Relaxed point defects in GaSc2Cu3O6 (P6322)

Each is one defect in a periodic cell, named by the atoms that it adds and removes. Nearby atoms may have rearranged, and its site needn't be the most stable one. Unless it was free, the lattice is the bulk crystal's, which may come from another functional.

O in place of one Ga atom (Cu24Ga7O49Sc16, charge -5), loosely relaxed in r2SCAN:
96
Lattice="10.8665 0 0 5.4333 9.4107 0 0 0 11.368" pbc="T T T"
Cu 9.145 6.385 0.049
Cu 11.762 7.743 0.048
Cu 6.284 1.733 0.07
Cu 6.183 4.593 0.07
Cu 6.322 7.825 0.069
Cu 14.466 9.33 0.067
O 1.951 3.107 0.774
O 0.722 1.059 1.661
O 11.586 5.157 1.672
O 4.03 3.119 1.831
O 8.875 3.119 1.763
O 14.423 6.335 1.799
O 8.983 9.327 1.804
O 6.325 1.612 1.891
O 6.314 4.644 1.888
O 8.962 6.416 1.865
O 6.365 7.731 1.889
O 11.803 7.925 1.868
O 14.399 9.251 1.884
Sc 2.487 1.701 2.43
Sc 13.359 4.542 2.412
Sc 8.217 1.571 2.849
Sc 8.214 4.686 2.82
Sc 5.372 0.059 2.878
Sc 5.366 6.192 2.9
Ga 13.514 7.796 2.867
Ga 8.078 7.865 2.872
Ga 5.475 3.125 2.997
Sc 10.819 6.292 3.006
Sc 16.255 9.364 3.023
O 1.951 3.129 3.75
O 12.733 6.278 3.848
O 4.58 1.633 3.923
O 7.19 3.132 3.949
O 4.571 4.609 3.924
O 7.223 6.37 3.918
O 15.216 7.721 3.94
O 9.784 7.941 3.916
O 12.65 9.284 3.917
O 7.297 9.377 3.877
O 9.818 1.375 4.03
O 9.813 4.866 4
Cu 1.982 3.111 5.545
Cu 1.893 0.028 5.696
Cu 4.483 1.612 5.722
Cu 4.534 4.69 5.722
Cu 7.241 6.299 5.727
Cu 12.731 6.274 5.66
Cu 9.845 7.857 5.725
Cu 12.725 9.409 5.723
Cu 9.82 1.415 5.791
Cu 7.24 3.111 5.769
Cu 9.824 4.859 5.756
Cu 15.299 7.779 5.754
O 1.888 3.081 7.4
O 1.82 0.084 7.541
O 12.594 6.298 7.494
O 10.022 7.793 7.55
O 7.265 0.096 7.56
O 9.852 1.498 7.602
O 4.47 1.567 7.563
O 7.285 3.079 7.609
O 4.602 4.783 7.555
O 9.934 4.832 7.56
O 7.166 6.247 7.564
O 4.614 7.812 7.583
Sc 10.876 3.148 8.36
Ga 2.718 1.592 8.481
Sc 13.578 4.705 8.49
Sc 8.143 7.849 8.49
Sc 13.591 7.853 8.5
Sc 5.436 0.003 8.616
Ga 8.145 1.571 8.588
Ga 5.437 6.284 8.55
Ga 10.868 6.282 8.554
Sc 5.425 3.149 8.664
Sc 8.152 4.712 8.677
Sc 10.875 0.029 8.774
O 11.722 4.751 9.436
O 3.552 0.08 9.534
O 1.011 1.685 9.457
O 3.545 3.086 9.502
O 9.08 3.052 9.536
O 3.695 6.277 9.525
O 8.957 0.046 9.6
O 6.438 1.561 9.6
O 6.291 4.812 9.602
O 9.149 6.326 9.572
O 6.332 7.74 9.589
O 11.75 7.747 9.56
Cu 11.71 1.553 11.296
Cu 11.626 4.73 11.29
Cu 3.823 3.09 11.353
Cu 9.083 3.107 11.367
Cu 14.507 6.371 11.357
Cu 8.992 9.35 11.36

O in place of one Ga atom (Cu24Ga7O49Sc16, charge -2, atomic moments summing to 1 μB), loosely relaxed in r2SCAN:
96
Lattice="10.8665 0 0 5.4333 9.4107 0 0 0 11.368" pbc="T T T"
O 0.972 1.223 1.644
O 11.844 5.051 1.647
O 8.877 3.137 1.739
O 6.258 1.645 1.804
O 3.731 3.136 1.798
O 6.261 4.63 1.805
O 8.986 6.382 1.792
O 14.446 6.369 1.803
O 6.42 7.786 1.808
O 11.855 7.897 1.811
O 9.01 9.32 1.8
O 14.418 9.307 1.79
Sc 5.422 0.014 2.822
Sc 2.627 1.59 2.767
Sc 8.196 1.597 2.822
Sc 8.197 4.679 2.817
Sc 13.499 4.686 2.756
Sc 5.423 6.258 2.828
Ga 8.125 7.848 2.832
Ga 13.558 7.84 2.834
Sc 10.836 0.025 2.868
Ga 5.429 3.137 2.851
Sc 10.836 6.245 2.87
O 12.168 3.135 3.307
O 4.614 1.62 3.849
O 15.271 7.787 3.849
O 9.833 1.372 3.949
O 7.141 3.138 3.867
O 4.616 4.65 3.853
O 12.721 6.338 3.874
O 7.251 6.38 3.856
O 9.838 7.899 3.852
O 7.288 9.343 3.873
O 12.682 9.305 3.855
O 9.829 4.897 3.951
O 2.498 3.151 4.198
Cu 9.799 1.44 5.714
Cu 4.52 1.605 5.667
Cu 7.18 3.096 5.677
Cu 4.568 4.702 5.673
Cu 9.843 4.865 5.716
Cu 7.234 6.316 5.67
Cu 12.69 6.337 5.684
Cu 9.875 7.808 5.666
Cu 15.307 7.777 5.663
Cu 7.327 9.362 5.681
Cu 12.731 9.398 5.666
Cu 2.122 3.146 5.912
O 1.845 0.065 7.503
O 7.26 0.076 7.501
O 4.415 1.555 7.506
O 9.838 1.578 7.529
O 7.265 3.06 7.505
O 4.533 4.785 7.513
O 9.969 4.772 7.53
O 7.133 6.264 7.505
O 12.584 6.265 7.51
O 4.545 7.748 7.494
O 9.986 7.765 7.499
O 1.817 3.056 7.652
Ga 2.705 1.549 8.549
Ga 8.117 1.562 8.522
Sc 5.414 3.135 8.49
Sc 8.118 4.702 8.532
Ga 5.411 6.269 8.518
Ga 10.842 6.278 8.49
Sc 8.125 7.832 8.505
Sc 13.558 7.843 8.498
Sc 10.846 9.405 8.52
Sc 16.269 9.396 8.469
Sc 10.819 3.134 8.557
Sc 13.566 4.713 8.585
O 3.558 0.061 9.53
O 8.989 0.064 9.518
O 0.956 1.527 9.492
O 6.399 1.563 9.524
O 3.59 3.047 9.543
O 8.968 3.053 9.524
O 6.263 4.775 9.526
O 11.682 4.8 9.494
O 3.694 6.293 9.536
O 9.116 6.281 9.522
O 6.271 7.766 9.518
O 11.708 7.764 9.523
Cu 0.961 1.24 11.272
Cu 8.857 3.099 11.34
Cu 11.813 5.015 11.277
Cu 9.04 6.368 11.35
Cu 14.408 9.369 11.347
Cu 6.347 1.655 11.358
Cu 3.737 3.091 11.36
Cu 6.276 4.656 11.358
Cu 14.463 6.35 11.361
Cu 6.363 7.83 11.357
Cu 11.816 7.781 11.362
Cu 8.951 9.372 11.359

O in place of one Ga atom (Cu24Ga7O49Sc16, charge -4, atomic moments summing to 1 μB), relaxed in r2SCAN:
96
Lattice="10.8665 0 0 5.4333 9.4107 0 0 0 11.368" pbc="T T T"
Cu 3.506 0.007 0.031
Cu 6.281 1.691 0.016
Cu 3.795 2.954 0.031
Cu 6.221 4.651 0.019
Cu 11.573 4.81 0.039
Cu 9.1 6.311 0.024
Cu 14.539 6.42 0.044
Cu 11.817 7.744 0.041
Cu 6.292 7.773 0.022
Cu 14.399 9.271 0.01
O 8.828 3.127 1.737
O 1.005 1.423 1.764
O 6.241 1.642 1.84
O 6.214 4.64 1.843
O 11.716 4.859 1.838
O 8.986 6.377 1.836
O 6.393 7.809 1.843
O 8.992 9.322 1.849
O 14.395 9.32 1.831
O 3.728 3.079 1.876
O 14.428 6.392 1.887
O 11.838 7.844 1.864
Sc 10.835 0.075 2.822
Sc 8.167 4.68 2.811
Sc 13.474 4.663 2.762
Sc 10.839 9.407 2.819
Sc 2.626 1.607 2.935
Sc 8.181 1.601 2.861
Ga 5.4 3.137 2.901
Sc 5.383 6.27 2.888
Ga 8.108 7.847 2.854
Ga 13.552 7.835 2.902
Sc 10.826 6.212 2.964
O 4.595 1.603 3.891
O 7.119 3.142 3.89
O 4.565 4.64 3.91
O 12.714 6.335 3.946
O 7.234 6.374 3.877
O 15.282 7.84 3.888
O 9.816 7.9 3.894
O 7.246 9.311 3.904
O 12.66 9.312 3.885
O 9.846 1.402 3.957
O 2.021 3.182 4.017
O 9.773 4.85 3.976
Cu 7.26 0.002 5.703
Cu 9.833 1.427 5.733
Cu 4.528 1.533 5.693
Cu 7.215 3.082 5.702
Cu 4.447 4.688 5.739
Cu 9.807 4.814 5.738
Cu 7.229 6.303 5.698
Cu 9.878 7.812 5.71
Cu 15.375 7.859 5.694
Cu 7.249 9.344 5.717
Cu 2.011 3.21 5.805
Cu 12.7 6.204 5.772
O 1.804 0.068 7.542
O 7.231 0.065 7.536
O 4.449 1.436 7.503
O 7.321 3.049 7.527
O 9.892 4.78 7.538
O 7.133 6.201 7.531
O 4.614 7.801 7.51
O 10.022 7.757 7.54
O 9.852 1.492 7.554
O 1.926 3.102 7.637
O 4.466 4.786 7.585
O 12.584 6.152 7.612
Sc 5.404 3.115 8.357
Sc 10.863 3.128 8.386
Sc 13.572 7.784 8.408
Ga 2.718 1.53 8.531
Ga 10.834 6.247 8.53
Ga 5.407 6.251 8.522
Sc 8.125 7.811 8.451
Ga 8.127 1.531 8.552
Sc 8.12 4.67 8.677
Sc 10.861 9.378 8.678
Sc 16.274 9.388 8.678
Sc 2.69 4.648 9.065
O 8.948 0.019 9.549
O 0.976 1.59 9.533
O 6.414 1.588 9.547
O 3.746 2.843 9.534
O 9.038 3.002 9.523
O 11.474 4.739 9.547
O 3.763 6.415 9.543
O 3.526 0.002 9.559
O 6.231 4.722 9.55
O 9.093 6.301 9.559
O 6.324 7.724 9.55
O 11.748 7.718 9.569
O 2.621 4.515 11.104
Cu 8.97 3.11 11.339
Cu 0.974 1.459 11.354

Cu in place of one O atom (Cu25Ga8O47Sc16, charge +1), loosely relaxed in r2SCAN:
96
Lattice="10.8665 0 0 5.4333 9.4107 0 0 0 11.368" pbc="T T T"
Cu 3.491 0.028 0.011
Cu 6.384 1.646 0.012
Cu 3.594 3.077 0.029
Cu 9.093 3.076 0.035
Cu 6.297 4.715 0.018
Cu 9.114 6.338 0.007
Cu 14.506 6.313 0.007
Cu 11.799 7.763 0.003
Cu 11.986 2.817 0.949
O 6.301 1.666 1.837
O 6.308 4.645 1.845
O 11.777 4.715 1.803
O 9.028 6.367 1.836
O 14.453 6.358 1.837
O 6.439 7.801 1.804
O 11.864 7.857 1.828
O 9.035 9.354 1.84
O 14.427 9.358 1.803
O 3.724 3.168 1.859
O 9.121 3.172 1.869
Sc 5.458 0.01 2.839
Sc 8.142 1.585 2.849
Ga 8.157 7.864 2.834
Ga 13.585 7.856 2.831
Sc 5.415 9.38 2.756
Sc 2.788 1.58 2.891
Ga 5.461 3.157 2.856
Sc 2.744 4.742 2.9
Sc 8.144 4.742 2.859
Sc 5.441 6.273 2.863
Sc 10.866 6.317 2.873
Ga 10.805 3.171 2.986
O 10.058 1.602 3.816
O 15.329 7.88 3.822
O 7.242 9.389 3.79
O 4.591 1.656 3.875
O 12.577 3.13 3.853
O 7.172 3.153 3.879
O 4.588 4.638 3.882
O 10.015 4.664 3.889
O 7.294 6.388 3.867
O 12.73 6.377 3.869
O 9.874 7.878 3.863
O 12.738 9.346 3.859
Cu 1.841 0.047 5.632
Cu 4.511 1.622 5.709
Cu 9.977 1.607 5.661
Cu 12.625 3.05 5.695
Cu 7.212 3.098 5.71
Cu 4.612 4.708 5.709
Cu 10.017 4.712 5.722
Cu 7.213 6.332 5.694
Cu 12.657 6.362 5.693
Cu 4.511 7.791 5.656
Cu 9.947 7.818 5.688
Cu 12.735 9.409 5.691
O 1.882 0.054 7.46
O 7.288 0.076 7.518
O 4.439 1.577 7.536
O 9.87 1.602 7.488
O 1.845 3.055 7.521
O 7.279 3.06 7.537
O 4.578 4.766 7.533
O 10.007 4.762 7.541
O 7.159 6.26 7.518
O 12.595 6.285 7.511
O 4.555 7.735 7.482
O 10.01 7.768 7.511
Sc 5.435 9.409 8.413
Sc 5.432 0 8.532
Ga 2.702 1.558 8.533
Ga 8.154 1.569 8.526
Sc 8.154 4.698 8.542
Sc 13.58 4.703 8.505
Ga 5.432 6.268 8.528
Ga 10.865 6.276 8.51
Sc 8.152 7.837 8.516
Sc 13.587 7.844 8.543
Sc 5.43 3.134 8.573
Sc 10.879 3.114 8.603
O 3.565 0.068 9.55
O 9.048 0.08 9.518
O 0.978 1.493 9.513
O 11.734 4.813 9.536
O 3.707 6.268 9.55
O 9.144 6.281 9.55
O 6.285 7.775 9.521
O 11.727 7.768 9.549
O 6.432 1.556 9.561
O 3.552 3.059 9.568
O 9.015 3.051 9.574
O 6.298 4.788 9.566
Cu 9.124 0.047 11.345
Cu 11.72 5.026 11.343
Cu 6.357 7.777 11.345
Cu 0.905 0.845 11.356

Cu in place of one O atom (Cu25Ga8O47Sc16, charge +3), loosely relaxed in r2SCAN:
96
Lattice="10.8665 0 0 5.4333 9.4107 0 0 0 11.368" pbc="T T T"
Cu 9.17 0.03 0.034
Cu 6.365 1.612 0.002
Cu 3.631 3.069 0.034
Cu 9.173 3.105 0.02
Cu 6.26 4.748 0.012
Cu 3.572 0.053 0.053
Cu 11.856 2.813 0.123
Cu 6.285 7.582 0.065
O 11.735 4.438 1.716
O 6.327 1.594 1.828
O 6.313 4.575 1.83
O 8.995 6.319 1.815
O 14.45 6.282 1.823
O 11.881 7.805 1.804
O 3.72 3.029 1.861
O 9.203 3.111 1.851
O 6.391 7.811 1.885
O 9.011 9.333 1.877
O 14.538 9.273 1.862
Sc 8.175 1.52 2.813
Ga 5.487 3.083 2.845
Sc 2.73 4.642 2.822
Sc 10.853 6.266 2.799
Ga 8.151 7.807 2.849
Ga 13.579 7.763 2.83
Sc 8.136 4.691 2.869
Sc 5.433 6.165 2.856
Sc 10.933 9.349 2.852
Sc 2.888 1.51 3.046
Ga 10.781 3.235 2.999
Sc 5.369 9.21 3.089
O 10.108 1.616 3.804
O 12.528 3.025 3.783
O 12.692 6.256 3.812
O 9.894 7.8 3.834
O 4.675 1.581 3.918
O 7.207 3.086 3.859
O 4.556 4.532 3.853
O 9.993 4.692 3.887
O 7.282 6.323 3.872
O 15.267 7.688 3.919
O 7.281 9.33 3.882
O 12.784 9.281 3.851
Cu 1.85 0.102 5.731
Cu 4.52 1.642 5.738
Cu 10.033 1.64 5.671
Cu 12.589 2.988 5.663
Cu 7.236 3.11 5.698
Cu 4.608 4.691 5.683
Cu 9.99 4.785 5.714
Cu 7.21 6.332 5.708
Cu 12.629 6.342 5.65
Cu 9.943 7.807 5.669
Cu 15.318 7.752 5.739
Cu 12.781 9.405 5.691
O 7.303 0.144 7.519
O 9.895 1.65 7.507
O 1.824 3.094 7.511
O 7.287 3.128 7.528
O 4.578 4.838 7.504
O 9.986 4.854 7.525
O 7.141 6.364 7.537
O 12.593 6.373 7.478
O 4.57 7.838 7.549
O 9.977 7.856 7.496
O 1.834 0.188 7.577
O 4.423 1.65 7.554
Sc 5.432 0.078 8.511
Sc 10.826 0.063 8.482
Ga 8.152 1.64 8.537
Sc 10.849 3.239 8.531
Sc 8.135 4.779 8.534
Sc 13.576 4.782 8.462
Ga 5.42 6.33 8.538
Ga 10.853 6.373 8.479
Sc 8.147 7.915 8.547
Ga 2.721 1.665 8.582
Sc 5.433 3.21 8.555
Sc 13.569 7.914 8.565
O 11.728 4.915 9.503
O 3.697 6.32 9.543
O 9.139 6.353 9.544
O 11.707 7.846 9.537
O 3.567 0.155 9.595
O 9.031 0.153 9.577
O 6.426 1.629 9.555
O 9.017 3.132 9.567
O 3.556 3.159 9.577
O 6.286 4.858 9.566
O 6.283 7.839 9.607
O 11.85 1.721 9.744
Cu 1.09 0.447 11.162
Cu 11.619 5.131 11.328
Cu 3.669 6.298 11.365
Cu 9.118 6.336 11.363
Cu 11.769 7.786 11.353

Cu in place of one O atom (Cu25Ga8O47Sc16, charge -1), loosely relaxed in r2SCAN:
96
Lattice="10.8665 0 0 5.4333 9.4107 0 0 0 11.368" pbc="T T T"
Cu 3.397 0.071 0.015
Cu 6.367 1.633 0.033
Cu 3.48 3.029 0.038
Cu 9.17 2.999 0.04
Cu 6.295 4.775 0.034
Cu 9.1 6.346 0.007
Cu 3.687 6.372 0.013
Cu 11.814 7.766 0.012
Cu 11.761 2.643 1.046
O 11.882 4.886 1.75
O 8.999 3.128 1.846
O 9.052 6.369 1.834
O 14.511 6.429 1.84
O 6.476 7.756 1.806
O 11.861 7.894 1.837
O 9.017 9.377 1.847
O 14.36 9.399 1.793
O 6.258 1.687 1.854
O 3.715 3.185 1.851
O 6.294 4.689 1.857
Sc 10.888 0.096 2.497
Sc 5.423 0.029 2.831
Sc 8.171 4.719 2.809
Sc 13.623 4.789 2.836
Ga 8.159 7.876 2.835
Ga 13.601 7.903 2.843
Sc 2.734 1.643 2.895
Sc 8.116 1.594 2.899
Ga 5.445 3.193 2.853
Sc 5.458 6.347 2.942
Sc 10.898 6.296 2.858
Ga 10.914 2.999 3.136
O 1.774 -0.001 3.749
O 15.346 7.975 3.798
O 9.925 1.512 3.912
O 4.57 1.686 3.883
O 7.15 3.189 3.896
O 10.065 4.596 3.86
O 4.612 4.674 3.888
O 7.346 6.385 3.882
O 12.755 6.414 3.875
O 9.866 7.881 3.864
O 12.676 9.341 3.883
O 1.902 3.271 3.983
Cu 15.389 7.916 5.628
Cu 7.225 9.399 5.586
Cu 7.303 0.013 5.707
Cu 9.808 1.415 5.711
Cu 4.517 1.679 5.713
Cu 7.184 3.098 5.723
Cu 4.56 4.654 5.717
Cu 10.011 4.751 5.69
Cu 7.292 6.316 5.699
Cu 12.68 6.336 5.696
Cu 9.929 7.772 5.684
Cu 2.022 3.252 5.769
O 1.899 0.014 7.414
O 7.27 0.071 7.535
O 4.455 1.567 7.542
O 9.836 1.59 7.515
O 4.582 4.75 7.548
O 10 4.763 7.519
O 7.173 6.232 7.517
O 12.602 6.267 7.518
O 4.545 7.715 7.453
O 10.017 7.755 7.511
O 1.879 3.076 7.557
O 7.271 3.051 7.555
Sc 5.439 9.393 8.372
Ga 2.713 1.543 8.507
Ga 5.438 6.259 8.513
Ga 10.866 6.265 8.508
Sc 8.151 7.824 8.514
Sc 13.587 7.835 8.534
Ga 8.146 1.559 8.553
Sc 5.432 3.126 8.606
Sc 10.883 3.099 8.577
Sc 2.725 4.698 8.556
Sc 8.161 4.682 8.56
Sc 10.862 9.392 8.559
O 0.989 1.48 9.393
O 3.555 0.056 9.538
O 9.047 0.054 9.495
O 11.722 4.793 9.516
O 9.147 6.271 9.547
O 6.285 7.756 9.49
O 6.431 1.541 9.579
O 3.564 3.041 9.572
O 9.029 3.043 9.572
O 6.304 4.784 9.573
O 3.722 6.278 9.551
O 11.733 7.751 9.551
Cu 0.802 0.761 11.222
Cu 9.155 0.052 11.334
Cu 11.792 4.888 11.324
Cu 6.372 7.743 11.335

Cu in place of one O atom (Cu25Ga8O47Sc16, charge -3), loosely relaxed in r2SCAN:
96
Lattice="10.8665 0 0 5.4333 9.4107 0 0 0 11.368" pbc="T T T"
Cu 9.871 0.307 0.047
Cu 6.275 1.543 0.049
Cu 3.77 6.397 0.044
Cu 9.085 6.354 0.023
Cu 6.26 7.811 0.012
Cu 11.667 7.832 0.046
Cu 2.853 2.606 0.06
Cu 6.31 4.838 0.058
Cu 11.42 2.223 1.015
O 8.791 3.205 1.765
O 3.787 3.298 1.8
O 11.85 4.972 1.757
O 9.092 9.306 1.841
O 14.311 9.388 1.809
O 6.218 1.668 1.864
O 6.269 4.746 1.885
O 9.01 6.386 1.855
O 14.501 6.467 1.861
O 6.432 7.774 1.876
O 11.807 7.931 1.87
Sc 10.811 0.061 2.607
Sc 2.723 1.67 2.588
Sc 8.103 1.606 2.816
Ga 5.408 3.217 2.846
Sc 8.126 4.743 2.849
Sc 13.606 4.784 2.765
Ga 8.133 7.907 2.847
Ga 13.561 7.923 2.847
Sc 5.399 0.059 2.949
Sc 10.876 6.325 2.852
Sc 5.423 6.352 2.985
Ga 10.911 3.046 3.058
O 1.795 0.072 3.723
O 4.498 1.724 3.843
O 10.034 4.601 3.836
O 9.887 1.572 3.925
O 7.11 3.183 3.909
O 12.726 3.228 3.855
O 4.572 4.705 3.926
O 7.316 6.417 3.914
O 12.737 6.423 3.892
O 9.83 7.876 3.911
O 15.3 7.973 3.874
O 12.671 9.373 3.917
Cu 1.801 0.045 5.574
Cu 2.024 3.22 5.646
Cu 7.303 0.002 5.733
Cu 9.793 1.401 5.723
Cu 4.487 1.67 5.667
Cu 7.18 3.064 5.737
Cu 4.535 4.677 5.743
Cu 9.973 4.757 5.662
Cu 7.298 6.269 5.714
Cu 12.691 6.325 5.719
Cu 9.937 7.737 5.715
Cu 15.359 7.909 5.709
O 1.961 3.122 7.443
O 7.318 9.393 7.41
O 9.826 1.448 7.537
O 4.499 1.511 7.498
O 9.972 4.767 7.487
O 7.191 6.142 7.519
O 4.583 7.726 7.538
O 10.054 7.707 7.53
O 7.255 0.018 7.558
O 7.291 3.003 7.573
O 4.577 4.733 7.573
O 12.614 6.216 7.552
Sc 10.898 3.055 8.346
Ga 2.759 1.534 8.397
Sc 8.15 7.786 8.431
Ga 5.452 6.214 8.521
Ga 10.882 6.206 8.544
Ga 8.152 1.491 8.588
Sc 5.425 3.089 8.609
Sc 8.175 4.631 8.631
Sc 13.605 7.801 8.561
Sc 10.873 9.34 8.606
Sc 2.733 4.642 8.668
Sc 5.413 9.357 8.733
O 1.062 1.579 9.253
O 9.103 2.985 9.529
O 11.688 4.671 9.514
O 6.365 7.622 9.51
O 8.999 9.407 9.492
O 6.417 1.516 9.598
O 3.601 2.996 9.563
O 6.312 4.725 9.596
O 3.741 6.246 9.591
O 9.159 6.241 9.558
O 11.736 7.688 9.586
O 14.372 9.408 9.605
Cu 1.348 0.752 11.033
Cu 3.646 0.035 11.356
Cu 9.138 3.002 11.366
Cu 11.762 4.593 11.352

Cu in place of one O atom (Cu25Ga8O47Sc16, charge +2, atomic moments summing to 0.8 μB), relaxed in r2SCAN:
96
Lattice="10.8665 0 0 5.4333 9.4107 0 0 0 11.368" pbc="T T T"
Cu 3.508 0.049 0.018
Cu 6.373 1.626 0.008
Cu 3.568 3.056 0.03
Cu 9.177 3.065 0.042
Cu 6.276 4.737 0.016
Cu 3.655 6.309 0.004
Cu 9.124 6.336 0.001
Cu 11.893 2.833 0.853
O 6.307 1.653 1.832
O 6.302 4.629 1.839
O 11.743 4.642 1.79
O 14.447 6.339 1.834
O 9.016 6.357 1.826
O 6.418 7.81 1.821
O 11.862 7.843 1.817
O 14.453 9.344 1.815
O 9.02 9.356 1.842
O 3.709 3.133 1.855
O 9.16 3.155 1.875
Ga 5.463 3.141 2.849
Ga 8.151 7.849 2.832
Ga 13.576 7.835 2.823
Sc 10.9 9.404 2.836
Sc 2.816 1.567 2.938
Sc 8.141 1.567 2.856
Sc 2.736 4.723 2.882
Sc 8.134 4.737 2.856
Sc 5.436 6.242 2.865
Sc 10.853 6.311 2.86
Sc 5.389 9.321 2.863
Ga 10.777 3.215 3.039
O 10.069 1.611 3.818
O 12.546 3.103 3.827
O 12.715 6.35 3.849
O 15.305 7.83 3.85
O 9.872 7.867 3.85
O 7.249 9.376 3.803
O 4.608 1.639 3.879
O 7.177 3.142 3.872
O 4.571 4.607 3.872
O 9.987 4.696 3.905
O 7.286 6.374 3.866
O 12.746 9.327 3.855
Cu 1.849 0.053 5.647
Cu 4.512 1.634 5.712
Cu 9.988 1.61 5.667
Cu 1.754 3.032 5.678
Cu 7.222 3.099 5.709
Cu 4.608 4.693 5.703
Cu 9.993 4.756 5.734
Cu 7.221 6.328 5.698
Cu 12.65 6.357 5.679
Cu 4.49 7.769 5.679
Cu 9.944 7.811 5.679
Cu 12.759 9.406 5.692
O 1.883 0.076 7.474
O 7.304 0.089 7.52
O 4.444 1.596 7.535
O 9.877 1.614 7.491
O 1.85 3.067 7.506
O 7.289 3.073 7.539
O 4.586 4.777 7.525
O 10.006 4.785 7.546
O 7.163 6.279 7.524
O 12.6 6.306 7.499
O 4.563 7.75 7.497
O 10.008 7.786 7.503
Sc 10.869 0.01 8.408
Sc 5.438 0.017 8.513
Ga 2.714 1.578 8.529
Ga 8.162 1.584 8.533
Sc 8.153 4.712 8.547
Sc 13.586 4.722 8.489
Ga 5.436 6.28 8.53
Ga 10.869 6.3 8.502
Sc 8.157 7.853 8.521
Sc 13.591 7.854 8.55
Sc 5.438 3.15 8.571
Sc 10.883 3.142 8.579
O 9.057 0.095 9.535
O 0.988 1.531 9.526
O 11.741 4.835 9.527
O 9.15 6.297 9.549
O 6.289 7.793 9.539
O 11.727 7.789 9.543
O 3.572 0.09 9.559
O 6.437 1.567 9.562
O 3.552 3.076 9.57
O 9.032 3.065 9.585
O 6.298 4.803 9.569
O 3.713 6.275 9.551
Cu 0.971 0.777 11.282
Cu 11.69 5.059 11.333
Cu 9.151 0.047 11.361
Cu 6.329 7.746 11.363
Cu 11.78 7.767 11.362

Cu in place of one O atom (Cu25Ga8O47Sc16, charge -2, atomic moments summing to 0.7 μB), loosely relaxed in r2SCAN:
96
Lattice="10.8665 0 0 5.4333 9.4107 0 0 0 11.368" pbc="T T T"
Cu 9.842 0.322 0.041
Cu 6.284 1.551 0.043
Cu 9.087 6.34 0.02
Cu 3.763 6.381 0.041
Cu 6.292 7.766 0.009
Cu 11.682 7.83 0.042
Cu 2.922 2.67 0.055
Cu 6.309 4.812 0.051
Cu 11.368 2.249 1.005
O 8.827 3.191 1.772
O 3.728 3.257 1.785
O 11.843 4.951 1.765
O 9.071 9.318 1.832
O 14.339 9.393 1.796
O 6.211 1.668 1.858
O 6.256 4.723 1.876
O 9.008 6.379 1.851
O 14.494 6.456 1.857
O 6.424 7.774 1.859
O 11.811 7.927 1.864
Sc 10.811 0.056 2.636
Sc 2.701 1.658 2.648
Sc 8.098 1.603 2.825
Ga 5.396 3.201 2.835
Sc 8.122 4.733 2.847
Sc 13.595 4.787 2.785
Ga 8.13 7.894 2.839
Ga 13.563 7.918 2.838
Sc 5.396 0.052 2.941
Sc 10.871 6.321 2.859
Sc 5.42 6.34 2.978
Ga 10.914 3.053 3.075
O 1.792 0.052 3.733
O 4.484 1.716 3.841
O 10.028 4.601 3.842
O 9.887 1.57 3.921
O 7.105 3.176 3.901
O 12.724 3.23 3.88
O 4.566 4.681 3.905
O 7.31 6.408 3.904
O 12.733 6.421 3.891
O 9.825 7.878 3.901
O 15.302 7.966 3.865
O 12.675 9.367 3.905
Cu 1.807 0.023 5.581
Cu 7.319 -0.001 5.727
Cu 9.797 1.417 5.721
Cu 4.481 1.677 5.668
Cu 7.17 3.064 5.73
Cu 2.017 3.227 5.671
Cu 4.537 4.656 5.731
Cu 9.979 4.758 5.668
Cu 7.286 6.286 5.71
Cu 12.689 6.331 5.721
Cu 9.929 7.739 5.708
Cu 15.356 7.895 5.699
O 7.321 9.393 7.417
O 4.491 1.521 7.5
O 9.836 1.475 7.534
O 1.945 3.114 7.465
O 9.987 4.765 7.493
O 7.185 6.169 7.52
O 4.581 7.721 7.527
O 10.05 7.712 7.526
O 7.282 0.023 7.557
O 7.287 3.005 7.567
O 4.58 4.73 7.566
O 12.622 6.228 7.557
Ga 2.753 1.536 8.406
Sc 10.902 3.065 8.391
Ga 5.454 6.218 8.521
Ga 10.888 6.214 8.541
Sc 8.161 7.789 8.454
Ga 8.159 1.5 8.59
Sc 5.43 3.092 8.61
Sc 8.172 4.639 8.601
Sc 2.736 4.652 8.649
Sc 13.611 7.809 8.579
Sc 10.882 9.349 8.574
Sc 5.429 9.363 8.639
O 1.062 1.559 9.295
O 3.577 0.009 9.507
O 9.087 2.999 9.535
O 11.699 4.687 9.529
O 6.351 7.66 9.52
O 8.996 0.012 9.604
O 6.423 1.513 9.593
O 3.587 2.992 9.57
O 6.316 4.734 9.589
O 3.748 6.245 9.588
O 9.161 6.24 9.556
O 11.736 7.704 9.582
Cu 1.37 0.726 11.084
Cu 3.671 0.002 11.358
Cu 9.106 3.034 11.365
Cu 11.748 4.642 11.358
